Relaxed structures: Cmcm TlI(001) on P63/mmc BN(0001)

3 cells of TlI(001) on 16 of BN(0001), with [110] along [5-4-10]; the film is strained by +1.2% and −3.2% in the plane and +0.3% along its normal. The learned potential PET-MAD placed the film on the substrate, for up to three pairs of terminations. DFT then relaxed up to 6 Å on each side of the interface, with the rest of the substrate held and the rest of the film rigid, and the same atoms of each slab alone.

The interface (96 B, 21 I, 96 N and 21 Tl atoms), relaxed in r2SCAN+rVV10:
234
Lattice="-1.2511 6.5011 0 -12.5114 -4.3341 0 0 0 50.4" pbc="T T F"
N -11.244 -3.611 7.269
B -12.495 -2.889 7.27
B -9.992 -2.889 7.27
N -12.495 -1.444 7.269
N -9.993 -1.444 7.269
N -7.49 -1.444 7.269
N -4.988 -1.444 7.269
B -11.244 -0.722 7.27
B -8.741 -0.722 7.27
B -6.239 -0.722 7.27
B -3.737 -0.722 7.27
N -11.244 0.723 7.269
N -8.742 0.723 7.269
N -6.239 0.723 7.269
N -3.737 0.723 7.269
N -1.235 0.723 7.269
B -12.495 1.445 7.27
B -9.992 1.445 7.27
B -7.49 1.445 7.27
B -4.988 1.445 7.27
B -2.486 1.445 7.27
N -9.993 2.89 7.269
N -7.49 2.89 7.269
N -4.988 2.89 7.269
N -2.486 2.89 7.269
B -8.741 3.612 7.27
B -6.239 3.612 7.27
B -3.737 3.612 7.27
B -1.234 3.612 7.27
N -3.737 5.057 7.269
N -1.235 5.057 7.269
B -2.486 5.779 7.27
B -11.27 -3.621 10.593
N -12.521 -2.898 10.593
N -10.019 -2.898 10.593
B -12.521 -1.454 10.593
B -10.019 -1.454 10.593
B -7.516 -1.454 10.593
B -5.014 -1.454 10.593
N -11.27 -0.731 10.593
N -8.768 -0.731 10.593
N -6.266 -0.731 10.593
N -3.763 -0.731 10.593
B -11.27 0.713 10.593
B -8.768 0.713 10.593
B -6.265 0.713 10.593
B -3.763 0.713 10.593
B -1.261 0.713 10.593
N -12.521 1.436 10.593
N -10.019 1.436 10.593
N -7.517 1.436 10.593
N -5.014 1.436 10.593
N -2.512 1.436 10.593
B -10.019 2.88 10.593
B -7.516 2.88 10.593
B -5.014 2.88 10.593
B -2.512 2.88 10.593
N -8.768 3.603 10.593
N -6.265 3.603 10.593
N -3.763 3.603 10.593
N -1.261 3.603 10.593
B -3.763 5.047 10.593
B -1.261 5.047 10.593
N -2.512 5.77 10.593
N -11.26 -3.612 13.961
B -12.511 -2.889 13.961
B -10.009 -2.889 13.961
N -12.511 -1.445 13.961
N -10.009 -1.445 13.961
N -7.507 -1.445 13.961
N -5.005 -1.445 13.961
B -11.26 -0.722 13.961
B -8.758 -0.722 13.961
B -6.256 -0.722 13.961
B -3.753 -0.722 13.961
N -11.26 0.722 13.961
N -8.758 0.722 13.961
N -6.256 0.722 13.961
N -3.753 0.722 13.961
N -1.251 0.722 13.961
B -12.511 1.445 13.961
B -10.009 1.445 13.961
B -7.507 1.445 13.961
B -5.005 1.445 13.961
B -2.502 1.445 13.961
N -10.009 2.889 13.961
N -7.507 2.889 13.961
N -5.005 2.889 13.961
N -2.502 2.889 13.961
B -8.758 3.612 13.961
B -6.256 3.612 13.961
B -3.753 3.612 13.961
B -1.251 3.612 13.961
N -3.753 5.056 13.961
N -1.251 5.056 13.961
B -2.502 5.779 13.961
B -11.26 -3.612 17.197
N -12.511 -2.889 17.197
N -10.009 -2.889 17.197
B -12.511 -1.445 17.197
B -10.009 -1.445 17.197
B -7.507 -1.445 17.197
B -5.005 -1.445 17.197
N -11.26 -0.722 17.197
N -8.758 -0.722 17.197
N -6.256 -0.722 17.197
N -3.753 -0.722 17.197
B -11.26 0.722 17.197
B -8.758 0.722 17.197
B -6.256 0.722 17.197
B -3.753 0.722 17.197
B -1.251 0.722 17.197
N -12.511 1.445 17.197
N -10.009 1.445 17.197
N -7.507 1.445 17.197
N -5.005 1.445 17.197
N -2.502 1.445 17.197
B -10.009 2.889 17.197
B -7.507 2.889 17.197
B -5.005 2.889 17.197
B -2.502 2.889 17.197
N -8.758 3.612 17.197
N -6.256 3.612 17.197
N -3.753 3.612 17.197
N -1.251 3.612 17.197
B -3.753 5.056 17.197
B -1.251 5.056 17.197
N -2.502 5.779 17.197
N -11.253 -3.604 20.544
B -12.503 -2.88 20.544
B -10.002 -2.881 20.543
N -12.505 -1.436 20.543
N -10.003 -1.437 20.542
N -7.5 -1.436 20.543
N -4.999 -1.438 20.545
B -11.254 -0.713 20.543
B -8.752 -0.715 20.545
B -6.249 -0.714 20.545
B -3.748 -0.715 20.546
N -11.253 0.732 20.544
N -8.752 0.729 20.543
N -6.249 0.731 20.547
N -3.746 0.73 20.546
N -1.243 0.731 20.546
B -12.506 1.452 20.543
B -10.002 1.453 20.543
B -7.501 1.452 20.544
B -4.997 1.452 20.545
B -2.495 1.452 20.544
N -10.002 2.898 20.544
N -7.501 2.897 20.545
N -4.997 2.897 20.545
N -2.496 2.896 20.543
B -8.751 3.621 20.544
B -6.249 3.619 20.546
B -3.746 3.62 20.545
B -1.245 3.62 20.544
N -3.748 5.065 20.545
N -1.246 5.065 20.543
B -2.496 5.787 20.544
N -8.759 -0.711 23.827
N -1.252 3.622 23.824
B -11.262 -3.603 23.889
N -12.514 -2.881 23.886
N -10.011 -2.88 23.884
B -12.514 -1.433 23.868
B -10.009 -1.433 23.866
B -7.511 -1.434 23.867
B -5.005 -1.435 23.871
N -11.262 -0.713 23.867
N -6.257 -0.712 23.882
N -3.754 -0.71 23.866
B -11.263 0.729 23.889
B -8.759 0.729 23.881
B -6.259 0.731 23.889
B -3.756 0.731 23.887
B -1.253 0.731 23.88
N -12.513 1.453 23.894
N -10.011 1.455 23.915
N -7.509 1.456 23.903
N -5.008 1.455 23.906
N -2.504 1.455 23.892
B -10.01 2.902 23.887
B -7.508 2.904 23.881
B -5.007 2.903 23.88
B -2.502 2.903 23.863
N -8.76 3.621 23.873
N -6.257 3.622 23.854
N -3.754 3.62 23.863
B -3.758 5.062 23.875
B -1.253 5.063 23.87
N -2.506 5.787 23.89
I -8.75 -1.28 27.379
Tl -1.387 0.448 27.37
Tl -5.968 1.135 27.372
Tl -10.57 1.911 27.37
I -0.81 3.756 27.39
I -5.387 4.439 27.393
I -11.548 -3.891 29.904
Tl -6.397 -1.403 29.922
Tl -10.993 -0.679 29.922
I -3.611 1.172 29.905
I -8.216 1.907 29.901
Tl -3.062 4.373 29.924
I -8.763 -1.477 32.546
Tl -1.401 0.367 32.547
Tl -5.988 1.089 32.547
Tl -10.575 1.811 32.547
I -0.839 3.579 32.546
I -5.427 4.302 32.546
I -11.556 -3.941 35.163
Tl -6.407 -1.45 35.163
Tl -10.994 -0.728 35.163
I -3.632 1.115 35.163
I -8.219 1.838 35.163
Tl -3.071 4.329 35.163
I -8.763 -1.477 37.779
Tl -1.401 0.367 37.78
Tl -5.988 1.089 37.78
Tl -10.575 1.811 37.78
I -0.839 3.579 37.779
I -5.427 4.302 37.779
I -11.545 -3.891 40.434
I -3.621 1.165 40.434
I -8.208 1.887 40.434
Tl -6.399 -1.411 40.478
Tl -10.987 -0.689 40.478
Tl -3.063 4.368 40.478
Tl -1.381 0.435 42.97
Tl -5.968 1.157 42.97
Tl -10.556 1.879 42.97
I -8.726 -1.292 43.059
I -0.802 3.765 43.059
I -5.389 4.487 43.059

The strained slab of Cmcm TlI(001) alone (21 I and 21 Tl atoms), relaxed in r2SCAN+rVV10:
42
Lattice="-1.2511 6.5011 0 -12.5114 -4.3341 0 0 0 30.24" pbc="T T F"
I -8.729 -1.284 7.223
I -0.807 3.771 7.218
I -5.388 4.495 7.219
Tl -1.395 0.401 7.307
Tl -5.984 1.135 7.311
Tl -10.58 1.842 7.313
Tl -6.4 -1.42 9.821
Tl -10.986 -0.696 9.825
Tl -3.061 4.361 9.826
I -11.555 -3.896 9.857
I -3.625 1.161 9.851
I -8.21 1.882 9.85
I -8.759 -1.474 12.509
Tl -1.396 0.37 12.51
Tl -5.984 1.092 12.51
Tl -10.571 1.815 12.51
I -0.835 3.583 12.509
I -5.422 4.305 12.509
I -11.551 -3.938 15.126
Tl -6.402 -1.447 15.126
Tl -10.99 -0.725 15.126
I -3.627 1.119 15.126
I -8.215 1.841 15.126
Tl -3.066 4.332 15.126
I -8.759 -1.474 17.742
Tl -1.396 0.37 17.743
Tl -5.984 1.092 17.743
Tl -10.571 1.815 17.743
I -0.835 3.583 17.742
I -5.422 4.305 17.742
I -11.54 -3.888 20.397
Tl -6.395 -1.408 20.441
Tl -10.982 -0.685 20.441
I -3.616 1.168 20.397
I -8.204 1.891 20.397
Tl -3.058 4.371 20.441
Tl -1.376 0.438 22.933
Tl -5.964 1.16 22.933
Tl -10.551 1.883 22.933
I -8.721 -1.289 23.022
I -0.797 3.768 23.022
I -5.385 4.49 23.022
